Relaxed crystal structures

Ba2LuBiO6 (R-3), relaxed in r2SCANh:
{"group": "R-3", "cell": {"a": 6.021, "c": 14.692}, "sites": [["Ba", "6c", 0, 0, 0.2502], ["Lu", "3a", 0, 0, 0], ["Bi", "3b", 0, 0, 0.5], ["O", "18f", 0.0081, 0.4702, 0.2483]]}

Ra2AcBiO6 (Fm-3m), relaxed in r2SCANh:
{"group": "Fm-3m", "cell": {"a": 9.007}, "sites": [["Ra", "8c", 0.25, 0.25, 0.25], ["Ac", "4a", 0, 0, 0], ["Bi", "4b", 0.5, 0.5, 0.5], ["O", "24e", 0.2678, 0, 0]]}

Ra2AcBiO6 (Fm-3m), relaxed in HSE06:
{"group": "Fm-3m", "cell": {"a": 8.999}, "sites": [["Ra", "8c", 0.25, 0.25, 0.25], ["Ac", "4a", 0, 0, 0], ["Bi", "4b", 0.5, 0.5, 0.5], ["O", "24e", 0.2677, 0, 0]]}

CsBaBiO4 (I4mm), relaxed in r2SCANh:
{"group": "I4mm", "cell": {"a": 4.304, "c": 13.892}, "sites": [["Bi", "2a", 0, 0, 0], ["Cs", "2a", 0, 0, 0.3481], ["Ba", "2a", 0, 0, 0.6464], ["O", "2a", 0, 0, 0.1472], ["O", "2a", 0, 0, 0.8552], ["O", "4b", 0, 0.5, 0.0168]]}

Ba2YBiO6 (R-3), relaxed in r2SCANh:
{"group": "R-3", "cell": {"a": 6.071, "c": 14.776}, "sites": [["Ba", "6c", 0, 0, 0.2504], ["Y", "3a", 0, 0, 0], ["Bi", "3b", 0, 0, 0.5], ["O", "18f", 0.0118, 0.4628, 0.2478]]}

Ra2YBiO6 (Fm-3m), relaxed in r2SCANh:
{"group": "Fm-3m", "cell": {"a": 8.657}, "sites": [["Ra", "8c", 0.25, 0.25, 0.25], ["Y", "4a", 0, 0, 0], ["Bi", "4b", 0.5, 0.5, 0.5], ["O", "24e", 0.258, 0, 0]]}
